Relaxed structures: P-3m1 MgBr2(0001) on F-43m GaAs(100)

12 cells of MgBr2(0001) on 10 of GaAs(100), with [11-20] along [01-1]; the film is strained by +4.5% and +0.5% in the plane and −1.6% along its normal. The learned potential PET-MAD placed the film on the substrate, for up to three pairs of terminations. DFT then relaxed up to 6 Å on each side of the interface, with the rest of the substrate held and the rest of the film rigid, and the same atoms of each slab alone.

The interface (80 As, 72 Br, 80 Ga and 36 Mg atoms), relaxed in r2SCAN+rVV10:
268
Lattice="0 7.9899 0 -19.9747 -3.9949 0 0 0 53.76" pbc="T T F"
Ga -15.979 -0.001 7.439
Ga -7.989 -0.001 7.439
Ga -11.984 3.994 7.439
Ga -3.994 3.994 7.439
Ga 0.001 7.989 7.439
As -15.983 -2.287 7.534
As -11.991 -1.709 7.534
As -11.988 1.708 7.534
As -3.998 1.708 7.534
As -15.986 2.286 7.534
As -7.996 2.286 7.534
As -0.006 2.286 7.534
As -7.993 5.703 7.534
As -0.003 5.703 7.534
As -4.001 6.281 7.534
Ga -17.981 -2 9.042
Ga -13.987 -1.999 9.041
Ga -17.982 1.996 9.041
Ga -13.986 1.995 9.042
Ga -9.992 1.996 9.041
Ga -5.996 1.995 9.042
Ga -2.002 1.996 9.041
Ga -9.991 5.99 9.042
Ga -5.997 5.991 9.041
Ga -2.001 5.99 9.042
As -17.976 -0.004 10.488
As -13.985 -0.003 10.489
As -9.986 -0.004 10.488
As -5.995 -0.003 10.489
As -1.996 -0.004 10.488
As -17.98 3.992 10.489
As -13.981 3.991 10.488
As -9.99 3.992 10.489
As -5.991 3.991 10.488
As -2 3.992 10.489
Ga -15.98 0 11.897
Ga -11.985 0 11.897
Ga -7.99 0 11.897
Ga -3.995 0 11.897
Ga 0 0 11.897
Ga -15.98 3.995 11.897
Ga -11.985 3.995 11.897
Ga -7.99 3.995 11.897
Ga -3.995 3.995 11.897
Ga 0 3.995 11.897
As -15.98 -1.998 13.309
As -11.985 -1.998 13.309
As -15.98 1.997 13.309
As -11.985 1.998 13.309
As -7.99 1.998 13.309
As -3.995 1.998 13.309
As 0 1.998 13.309
As -7.99 5.992 13.309
As -3.995 5.992 13.309
As 0 5.992 13.309
Ga -17.977 -1.997 14.722
Ga -13.982 -1.998 14.722
Ga -9.987 -1.997 14.722
Ga -17.977 1.998 14.722
Ga -13.982 1.998 14.722
Ga -9.987 1.997 14.722
Ga -5.992 1.998 14.722
Ga -1.997 1.998 14.722
Ga -5.992 5.992 14.722
Ga -1.997 5.992 14.722
As -17.977 0 16.134
As -13.982 0 16.134
As -9.987 0 16.134
As -5.992 0 16.134
As -1.997 0 16.134
As -17.977 3.995 16.134
As -13.982 3.995 16.134
As -9.987 3.995 16.134
As -5.992 3.995 16.134
As -1.997 3.995 16.134
Ga -15.98 0 17.547
Ga -11.985 0 17.547
Ga -7.99 0 17.547
Ga -3.995 0 17.547
Ga 0 0 17.547
Ga -15.98 3.995 17.547
Ga -11.985 3.995 17.547
Ga -7.99 3.995 17.547
Ga -3.995 3.995 17.547
Ga 0 3.995 17.547
As -15.98 -1.998 18.959
As -11.985 -1.998 18.959
As -15.98 1.997 18.959
As -11.985 1.998 18.959
As -7.99 1.998 18.959
As -3.995 1.998 18.959
As 0 1.998 18.959
As -7.99 5.992 18.959
As -3.995 5.992 18.959
As 0 5.992 18.959
Ga -17.977 -1.997 20.371
Ga -13.982 -1.998 20.371
Ga -9.987 -1.998 20.371
Ga -17.977 1.998 20.371
Ga -13.982 1.998 20.371
Ga -9.987 1.997 20.371
Ga -5.992 1.998 20.371
Ga -1.997 1.998 20.371
Ga -5.992 5.992 20.371
Ga -1.997 5.992 20.371
As -17.977 0 21.784
As -13.982 0 21.784
As -9.987 0 21.784
As -5.992 0 21.784
As -1.997 0 21.784
As -17.977 3.995 21.784
As -13.982 3.995 21.784
As -9.987 3.995 21.784
As -5.992 3.995 21.784
As -1.997 3.995 21.784
Ga -15.979 0.002 23.2
Ga -11.989 0.001 23.192
Ga -7.987 0.001 23.198
Ga -3.997 0.001 23.195
Ga 0.001 0.002 23.189
Ga -15.979 3.996 23.195
Ga -11.988 3.996 23.195
Ga -7.986 3.996 23.195
Ga -3.997 3.996 23.2
Ga 0.001 3.996 23.184
As -15.979 -1.999 24.611
As -11.999 -1.994 24.602
As -15.979 2.003 24.611
As -11.998 1.996 24.602
As -7.98 2.001 24.609
As -4.002 1.996 24.612
As 0.002 2.003 24.589
As -7.98 5.991 24.609
As -4.002 5.997 24.612
As 0.002 5.991 24.588
Ga -17.988 -1.998 26.031
Ga -9.993 -1.997 26.014
Ga -17.988 2.002 26.03
Ga -9.993 2 26.015
Ga -1.988 1.996 26.021
Ga -1.987 5.998 26.02
Ga -13.987 -1.997 26.057
Ga -13.987 2.002 26.056
Ga -5.991 1.999 26.065
Ga -5.991 5.996 26.065
As -17.697 0.003 27.54
As -9.697 0.001 27.519
As -1.688 0.002 27.532
As -18.283 3.997 27.542
As -10.293 3.996 27.521
As -2.284 3.997 27.523
As -14.269 0.003 27.578
As -6.265 0.003 27.591
As -13.708 3.997 27.581
As -5.717 3.998 27.592
Ga -11.98 0.002 27.715
Ga -3.974 0.002 27.712
Ga -15.997 3.996 27.715
Ga -8.008 3.996 27.711
Ga -0.004 3.997 27.734
Br -19.803 -1.962 30.968
Br -19.802 2.013 30.969
Br -13.06 -1.964 31.124
Br -16.389 0.028 31.06
Br -3.199 0.027 31.103
Br -13.06 2.016 31.125
Br -16.387 4.023 31.054
Br -3.19 4.023 31.103
Br -9.763 0.027 31.241
Br -6.497 2.025 31.169
Br -9.757 4.023 31.235
Br -6.497 6.017 31.168
Mg -18.655 0.027 32.443
Mg -18.675 4.022 32.425
Mg -15.312 -1.952 32.544
Mg -15.311 2.007 32.544
Mg -2.033 2.043 32.513
Mg -2.032 6.002 32.514
Mg -11.994 0.027 32.645
Mg -5.378 0.027 32.621
Mg -12.002 4.022 32.623
Mg -5.367 4.022 32.613
Mg -8.676 2.025 32.696
Mg -8.676 6.019 32.696
Br -17.585 -1.982 33.93
Br -0.893 0.027 33.93
Br -17.584 2.036 33.931
Br -14.254 4.022 34.03
Br -0.878 4.021 33.956
Br -10.921 -1.977 34.129
Br -14.247 0.026 34.056
Br -7.552 0.027 34.145
Br -10.922 2.031 34.129
Br -4.215 2.022 34.051
Br -7.545 4.021 34.142
Br -4.215 6.022 34.052
Br -19.832 -1.972 37.287
Br -13.174 -1.972 37.287
Br -16.503 0.026 37.287
Br -9.845 0.026 37.287
Br -3.187 0.026 37.287
Br -19.832 2.023 37.287
Br -13.174 2.023 37.287
Br -6.516 2.023 37.287
Br -16.503 4.021 37.287
Br -9.845 4.021 37.287
Br -3.187 4.021 37.287
Br -6.516 6.018 37.287
Mg -15.391 -1.971 38.751
Mg -18.721 0.026 38.751
Mg -12.062 0.026 38.751
Mg -5.404 0.026 38.751
Mg -15.391 2.024 38.751
Mg -8.733 2.024 38.751
Mg -2.075 2.024 38.751
Mg -18.721 4.021 38.751
Mg -12.062 4.021 38.751
Mg -5.404 4.021 38.751
Mg -8.733 6.019 38.751
Mg -2.075 6.019 38.751
Br -17.61 -1.972 40.215
Br -10.952 -1.972 40.215
Br -14.281 0.025 40.215
Br -7.623 0.025 40.215
Br -0.964 0.025 40.215
Br -17.61 2.023 40.215
Br -10.952 2.023 40.215
Br -4.294 2.023 40.215
Br -14.281 4.02 40.215
Br -7.623 4.02 40.215
Br -0.964 4.02 40.215
Br -4.294 6.018 40.215
Br -19.866 -1.973 43.423
Br -13.208 -1.973 43.423
Br -16.537 0.025 43.423
Br -9.879 0.025 43.423
Br -3.22 0.025 43.423
Br -19.866 2.022 43.423
Br -13.208 2.022 43.423
Br -6.55 2.022 43.423
Br -16.537 4.02 43.423
Br -9.879 4.02 43.423
Br -3.22 4.02 43.423
Br -6.55 6.017 43.423
Mg -15.431 -1.972 44.884
Mg -18.76 0.026 44.884
Mg -12.102 0.026 44.884
Mg -5.444 0.026 44.884
Mg -15.431 2.023 44.884
Mg -8.773 2.023 44.884
Mg -2.115 2.023 44.884
Mg -18.76 4.021 44.884
Mg -12.102 4.021 44.884
Mg -5.444 4.021 44.884
Mg -8.773 6.018 44.884
Mg -2.115 6.018 44.884
Br -17.651 -1.974 46.354
Br -10.993 -1.974 46.354
Br -14.322 0.024 46.354
Br -7.664 0.024 46.354
Br -1.006 0.024 46.354
Br -17.651 2.022 46.354
Br -10.993 2.022 46.354
Br -4.335 2.022 46.354
Br -14.322 4.019 46.354
Br -7.664 4.019 46.354
Br -1.006 4.019 46.354
Br -4.335 6.016 46.354

The strained slab of P-3m1 MgBr2(0001) alone (72 Br and 36 Mg atoms), relaxed in r2SCAN+rVV10:
108
Lattice="0 7.9899 0 -19.9747 -3.9949 0 0 0 28.8" pbc="T T F"
Br -19.78 -1.973 6.783
Br -13.122 -1.973 6.783
Br -16.451 0.024 6.783
Br -9.793 0.024 6.783
Br -3.135 0.024 6.783
Br -19.78 2.022 6.783
Br -13.122 2.022 6.783
Br -6.464 2.022 6.783
Br -16.451 4.019 6.783
Br -9.793 4.019 6.783
Br -3.135 4.019 6.783
Br -6.464 6.017 6.783
Mg -15.344 -1.971 8.255
Mg -18.673 0.027 8.255
Mg -12.015 0.027 8.255
Mg -5.357 0.027 8.255
Mg -15.344 2.024 8.255
Mg -8.686 2.024 8.255
Mg -2.028 2.024 8.255
Mg -18.673 4.022 8.255
Mg -12.015 4.022 8.255
Mg -5.357 4.022 8.255
Mg -8.686 6.019 8.255
Mg -2.028 6.019 8.255
Br -17.564 -1.973 9.717
Br -10.906 -1.973 9.717
Br -14.235 0.025 9.717
Br -7.577 0.024 9.717
Br -0.919 0.025 9.717
Br -17.564 2.022 9.717
Br -10.906 2.022 9.717
Br -4.248 2.022 9.717
Br -14.235 4.019 9.717
Br -7.577 4.019 9.717
Br -0.919 4.019 9.717
Br -4.248 6.017 9.717
Br -19.817 -1.972 12.95
Br -13.159 -1.972 12.95
Br -16.488 0.025 12.95
Br -9.83 0.025 12.95
Br -3.171 0.025 12.95
Br -19.817 2.023 12.95
Br -13.159 2.023 12.95
Br -6.501 2.023 12.95
Br -16.488 4.02 12.95
Br -9.83 4.02 12.95
Br -3.171 4.02 12.95
Br -6.501 6.018 12.95
Mg -15.376 -1.972 14.414
Mg -18.705 0.026 14.414
Mg -12.047 0.026 14.414
Mg -5.389 0.026 14.414
Mg -15.376 2.023 14.414
Mg -8.718 2.023 14.414
Mg -2.06 2.023 14.414
Mg -18.705 4.021 14.414
Mg -12.047 4.021 14.414
Mg -5.389 4.021 14.414
Mg -8.718 6.018 14.414
Mg -2.06 6.018 14.414
Br -17.595 -1.973 15.878
Br -10.937 -1.973 15.878
Br -14.266 0.025 15.878
Br -7.608 0.025 15.878
Br -0.949 0.025 15.878
Br -17.595 2.022 15.878
Br -10.937 2.022 15.878
Br -4.279 2.022 15.878
Br -14.266 4.02 15.878
Br -7.608 4.02 15.878
Br -0.949 4.02 15.878
Br -4.279 6.017 15.878
Br -19.851 -1.973 19.086
Br -13.193 -1.973 19.086
Br -16.522 0.024 19.086
Br -9.864 0.024 19.086
Br -3.205 0.024 19.086
Br -19.851 2.021 19.086
Br -13.193 2.021 19.086
Br -6.534 2.021 19.086
Br -16.522 4.019 19.086
Br -9.864 4.019 19.086
Br -3.205 4.019 19.086
Br -6.534 6.016 19.086
Mg -15.416 -1.972 20.547
Mg -18.745 0.025 20.547
Mg -12.087 0.025 20.547
Mg -5.429 0.025 20.547
Mg -15.416 2.023 20.547
Mg -8.758 2.023 20.547
Mg -2.1 2.022 20.547
Mg -18.745 4.02 20.547
Mg -12.087 4.02 20.547
Mg -5.429 4.02 20.547
Mg -8.758 6.018 20.547
Mg -2.1 6.018 20.547
Br -17.636 -1.974 22.017
Br -10.978 -1.974 22.017
Br -14.307 0.023 22.017
Br -7.649 0.023 22.017
Br -0.991 0.023 22.017
Br -17.636 2.021 22.017
Br -10.978 2.021 22.017
Br -4.32 2.021 22.017
Br -14.307 4.018 22.017
Br -7.649 4.018 22.017
Br -0.991 4.018 22.017
Br -4.32 6.016 22.017

The interface (80 As, 72 Br, 80 Ga and 36 Mg atoms), relaxed in r2SCAN+rVV10:
268
Lattice="0 7.9899 0 -19.9747 -3.9949 0 0 0 56" pbc="T T F"
As -15.977 -2.018 7.151
As -19.972 1.977 7.151
As -11.982 1.977 7.151
As -3.992 1.977 7.151
As -7.987 5.972 7.151
Ga -17.478 -2.001 8.937
Ga -14.485 -2.001 8.943
Ga -18.48 1.994 8.943
Ga -13.483 1.994 8.937
Ga -10.491 1.994 8.943
Ga -5.493 1.994 8.937
Ga -2.501 1.994 8.943
Ga -9.488 5.989 8.937
Ga -6.496 5.989 8.943
Ga -1.498 5.989 8.937
As -17.976 -0.004 10.264
As -13.983 -0.001 10.263
As -9.986 -0.004 10.264
As -5.993 -0.001 10.263
As -1.997 -0.004 10.264
As -17.978 3.994 10.263
As -13.981 3.991 10.264
As -9.988 3.994 10.263
As -5.992 3.991 10.264
As -1.998 3.994 10.263
Ga -15.98 0.022 11.696
Ga -11.986 -0.021 11.695
Ga -7.99 0.022 11.696
Ga -3.996 -0.021 11.695
Ga 0 0.022 11.696
Ga -15.98 3.974 11.695
Ga -11.985 4.017 11.696
Ga -7.991 3.974 11.695
Ga -3.995 4.017 11.696
Ga -0.001 3.974 11.695
As -15.98 -1.998 13.111
As -11.985 -1.998 13.111
As -15.98 1.997 13.111
As -11.985 1.998 13.111
As -7.99 1.998 13.111
As -3.995 1.998 13.111
As 0 1.998 13.111
As -7.99 5.992 13.111
As -3.995 5.992 13.111
As 0 5.992 13.111
Ga -17.977 -1.997 14.523
Ga -13.982 -1.998 14.523
Ga -9.987 -1.997 14.523
Ga -17.977 1.998 14.523
Ga -13.982 1.998 14.523
Ga -9.987 1.997 14.523
Ga -5.992 1.998 14.523
Ga -1.997 1.998 14.523
Ga -5.992 5.992 14.523
Ga -1.997 5.992 14.523
As -17.977 0 15.936
As -13.982 0 15.936
As -9.987 0 15.936
As -5.992 0 15.936
As -1.997 0 15.936
As -17.977 3.995 15.936
As -13.982 3.995 15.936
As -9.987 3.995 15.936
As -5.992 3.995 15.936
As -1.997 3.995 15.936
Ga -15.98 0 17.348
Ga -11.985 0 17.348
Ga -7.99 0 17.348
Ga -3.995 0 17.348
Ga 0 0 17.348
Ga -15.98 3.995 17.348
Ga -11.985 3.995 17.348
Ga -7.99 3.995 17.348
Ga -3.995 3.995 17.348
Ga 0 3.995 17.348
As -15.98 -1.998 18.761
As -11.985 -1.998 18.761
As -15.98 1.997 18.761
As -11.985 1.998 18.761
As -7.99 1.998 18.761
As -3.995 1.998 18.761
As 0 1.998 18.761
As -7.99 5.992 18.761
As -3.995 5.992 18.761
As 0 5.992 18.761
Ga -17.977 -1.997 20.173
Ga -13.982 -1.998 20.173
Ga -9.987 -1.998 20.173
Ga -17.977 1.998 20.173
Ga -13.982 1.998 20.173
Ga -9.987 1.997 20.173
Ga -5.992 1.998 20.173
Ga -1.997 1.998 20.173
Ga -5.992 5.992 20.173
Ga -1.997 5.992 20.173
As -17.977 0 21.585
As -13.982 0 21.585
As -9.987 0 21.585
As -5.992 0 21.585
As -1.997 0 21.585
As -17.977 3.995 21.585
As -13.982 3.995 21.585
As -9.987 3.995 21.585
As -5.992 3.995 21.585
As -1.997 3.995 21.585
Ga -15.98 0 22.998
Ga -11.985 0 22.998
Ga -7.99 0 22.998
Ga -3.995 0 22.998
Ga 0 0 22.998
Ga -15.98 3.995 22.998
Ga -11.985 3.995 22.998
Ga -7.99 3.995 22.998
Ga -3.995 3.995 22.998
Ga 0 3.995 22.998
As -15.981 -1.998 24.413
As -15.987 1.998 24.41
As -11.989 1.998 24.382
As -7.981 1.998 24.424
As -4.004 1.998 24.403
As -0.011 1.997 24.406
As -7.997 5.992 24.399
As -3.96 5.992 24.415
As 0 5.993 24.415
As -11.991 -1.998 24.456
Ga -17.981 -1.998 25.815
Ga -17.99 1.998 25.836
Ga -13.966 2 25.797
Ga -10.015 2 25.798
Ga -5.969 1.998 25.849
Ga -2.022 2 25.821
Ga -5.989 5.991 25.776
Ga -14.022 -1.997 25.876
Ga -9.955 5.993 25.858
Ga -1.962 5.995 25.875
As -17.992 -0.011 27.237
As -5.996 -0.039 27.23
As -17.987 4.005 27.24
As -6 4.033 27.233
As -13.987 0.047 27.282
As -10 0.036 27.274
As -2.006 0.033 27.296
As -13.984 3.951 27.286
As -10.001 3.962 27.279
As -2.013 3.969 27.295
Ga -19.958 -3.484 28.621
Ga -19.966 -0.505 28.617
Ga -11.995 -0.518 28.607
Ga -4.026 -0.512 28.609
Ga -16.02 0.486 28.595
Ga -7.972 0.49 28.574
Ga -16.015 3.502 28.601
Ga -7.975 3.501 28.583
Ga -11.994 4.523 28.614
Ga -4.033 4.514 28.612
As -7.344 1.99 30.232
As -16.609 1.992 30.267
As -19.541 -1.991 30.357
As -12.077 -1.989 30.404
As -3.961 5.998 30.4
Br -15.116 -1.802 33.59
Br -18.446 0.197 33.569
Br -11.793 0.202 33.62
Br -5.151 0.196 33.584
Br -15.102 2.195 33.639
Br -1.824 2.191 33.584
Br -18.443 4.174 33.575
Br -11.794 4.171 33.634
Br -5.155 4.175 33.593
Br -8.47 6.187 33.603
Br -1.801 6.186 33.58
Br -8.488 2.195 33.665
Mg -17.346 -1.805 35.04
Mg -0.701 0.192 35.042
Mg -0.701 4.186 35.042
Mg -4.028 6.184 35.044
Mg -10.684 -1.804 35.078
Mg -14.019 0.19 35.087
Mg -7.357 0.19 35.085
Mg -17.346 2.188 35.068
Mg -10.695 2.188 35.132
Mg -4.031 2.188 35.064
Mg -14.022 4.194 35.094
Mg -7.359 4.192 35.093
Br -19.57 -1.807 36.507
Br -12.913 -1.802 36.549
Br -16.252 0.183 36.535
Br -2.921 0.186 36.52
Br -19.568 2.187 36.52
Br -16.253 4.198 36.538
Br -2.92 4.194 36.52
Br -6.24 6.186 36.538
Br -9.579 0.177 36.565
Br -12.914 2.188 36.575
Br -6.239 2.187 36.551
Br -9.579 4.206 36.569
Br -15.181 -1.804 39.781
Br -18.51 0.193 39.781
Br -11.851 0.193 39.781
Br -5.193 0.193 39.781
Br -15.181 2.191 39.781
Br -8.522 2.191 39.781
Br -1.864 2.191 39.781
Br -18.51 4.188 39.781
Br -11.851 4.188 39.781
Br -5.193 4.188 39.781
Br -8.522 6.185 39.781
Br -1.864 6.185 39.781
Mg -17.398 -1.804 41.245
Mg -10.74 -1.804 41.245
Mg -14.069 0.193 41.245
Mg -7.411 0.193 41.245
Mg -0.752 0.193 41.245
Mg -17.398 2.191 41.245
Mg -10.74 2.191 41.245
Mg -4.082 2.191 41.245
Mg -14.069 4.188 41.245
Mg -7.411 4.188 41.245
Mg -0.752 4.188 41.245
Mg -4.082 6.186 41.245
Br -19.617 -1.805 42.709
Br -12.958 -1.805 42.709
Br -16.288 0.193 42.709
Br -9.629 0.193 42.709
Br -2.971 0.193 42.709
Br -19.617 2.19 42.709
Br -12.958 2.19 42.709
Br -6.3 2.19 42.709
Br -16.288 4.188 42.709
Br -9.629 4.188 42.709
Br -2.971 4.188 42.709
Br -6.3 6.185 42.709
Br -15.214 -1.806 45.916
Br -18.543 0.192 45.916
Br -11.885 0.192 45.916
Br -5.227 0.192 45.916
Br -15.214 2.189 45.916
Br -8.556 2.189 45.916
Br -1.898 2.189 45.916
Br -18.543 4.187 45.916
Br -11.885 4.187 45.916
Br -5.227 4.187 45.916
Br -8.556 6.184 45.916
Br -1.898 6.184 45.916
Mg -17.438 -1.805 47.378
Mg -10.78 -1.805 47.378
Mg -14.109 0.193 47.378
Mg -7.45 0.193 47.378
Mg -0.792 0.193 47.378
Mg -17.438 2.19 47.378
Mg -10.78 2.19 47.378
Mg -4.121 2.19 47.378
Mg -14.109 4.188 47.378
Mg -7.45 4.188 47.378
Mg -0.792 4.188 47.378
Mg -4.121 6.185 47.378
Br -19.658 -1.806 48.848
Br -13 -1.806 48.848
Br -16.329 0.191 48.848
Br -9.671 0.191 48.848
Br -3.012 0.191 48.848
Br -19.658 2.189 48.848
Br -13 2.189 48.848
Br -6.341 2.189 48.848
Br -16.329 4.186 48.848
Br -9.671 4.186 48.848
Br -3.012 4.186 48.848
Br -6.341 6.184 48.848
